Relaxed point defects in Ta5Si3N (P63/mcm)

Each is one defect in a periodic cell, named by the atoms that it adds and removes. Nearby atoms may have rearranged, and its site needn't be the most stable one. Unless it was free, the lattice is the bulk crystal's, which may come from another functional.

Cr in place of one Ta atom (CrN12Si36Ta59), relaxed in PBEsol:
108
Lattice="0 0 -10.6955 0 -12.8469 0 -11.1257 6.4234 0" pbc="T T T"
Ta -3.709 -2.141 -10.692
Si -2.154 -9.019 -9.47
Si -9.655 -3.779 -9.47
Si -10.442 -0.049 -9.47
Ta -0.866 -11.339 -9.355
Ta -4.565 -7.936 -9.367
Ta -9.387 -6.409 -9.367
Si -6.716 -6.424 -9.35
Ta -1.969 -6.428 -9.355
Ta -4.582 -4.915 -9.353
Ta -8.29 -1.504 -9.355
Ta -0.87 -1.511 -9.353
Ta -5.674 0.002 -9.353
Ta -8.299 1.498 -9.367
Si -5.914 2.605 -9.35
Si -9.621 3.82 -9.35
Si -2.203 -3.822 -9.35
Si -5.917 -2.604 -9.35
Si -3.006 0.003 -9.35
Ta 0 -8.565 -8.079
Ta -3.691 -10.686 -8.027
N -11.114 -6.413 -8.025
N -3.705 -6.439 -8.025
Ta -7.443 -4.276 -8.027
Ta -3.709 -2.141 -8.019
N -7.432 0.005 -8.025
Ta -11.118 2.116 -8.027
Ta -7.417 4.282 -8.022
Si -1.491 -10.235 -6.689
Si -5.212 -9.028 -6.685
Ta -2.842 -7.935 -6.678
Si -8.119 -6.423 -6.685
Ta -5.452 -6.424 -6.688
Si -0.701 -6.438 -6.689
Ta -10.25 -4.917 -6.678
Ta -2.837 -4.92 -6.69
Si -5.221 -3.819 -6.692
Si -8.933 -2.597 -6.689
Si -1.5 -2.612 -6.692
Ta -6.551 -1.506 -6.69
Ta -9.16 0.005 -6.678
Si -4.405 0.007 -6.692
Ta -1.738 0.003 -6.69
Ta -6.546 1.51 -6.688
Si -8.921 2.604 -6.685
Ta -10.254 4.914 -6.688
Ta -3.705 -10.703 -5.348
Ta 0 -8.565 -5.348
N -3.709 -6.423 -5.348
Ta -7.421 -4.28 -5.348
Ta 0 -4.287 -5.348
Ta -3.709 -2.141 -5.35
N -7.417 0 -5.348
N 0 -0.001 -5.348
Ta -7.417 4.282 -5.346
Ta -0.876 -11.341 -4.018
Si -2.193 -9.021 -4.006
Ta -4.575 -7.93 -4.005
Ta -9.388 -6.421 -4.005
Si -6.72 -6.416 -4.004
Ta -1.966 -6.418 -4.018
Ta -4.58 -4.913 -4.008
Si -9.634 -3.812 -4.006
Si -2.205 -3.82 -4.011
Si -5.914 -2.604 -4.011
Ta -8.284 -1.512 -4.018
Ta -0.872 -1.51 -4.008
Si -10.425 -0.014 -4.006
Ta -5.674 0 -4.008
Si -3.007 0 -4.011
Ta -8.288 1.504 -4.005
Si -5.905 2.605 -4.004
Si -9.626 3.812 -4.004
N -0.012 -12.836 -2.67
Ta -3.683 -10.7 -2.669
N -3.693 -6.419 -2.67
Ta -7.435 -4.263 -2.669
Ta -0.008 -4.307 -2.669
Ta -3.709 -2.141 -2.674
N -7.421 -0.015 -2.67
Ta -7.417 4.282 -2.677
Ta 0 -8.565 -2.616
Si -5.209 -9.028 -1.346
Ta -2.835 -7.927 -1.34
Si -8.12 -6.42 -1.346
Ta -5.452 -6.421 -1.343
Ta -10.26 -4.915 -1.34
Ta -2.827 -4.925 -1.328
Si -5.211 -3.819 -1.345
Si -1.504 -2.604 -1.345
Ta -6.56 -1.513 -1.328
Ta -9.156 -0.004 -1.34
Si -4.41 -0.001 -1.345
Ta -1.739 0.014 -1.328
Ta -6.544 1.508 -1.343
Si -8.923 2.602 -1.346
Ta -10.256 4.913 -1.343
Si -1.471 -10.203 -1.225
Si -0.683 -6.472 -1.225
Si -8.972 -2.596 -1.225
Cr 0 -8.565 0
N -3.728 -6.412 0
Ta -7.415 -4.283 0
Ta 0 -4.28 0
N -7.398 0.011 0
N 0 -0.022 0
Ta -3.71 2.14 0
Ta -7.417 4.282 -0.003
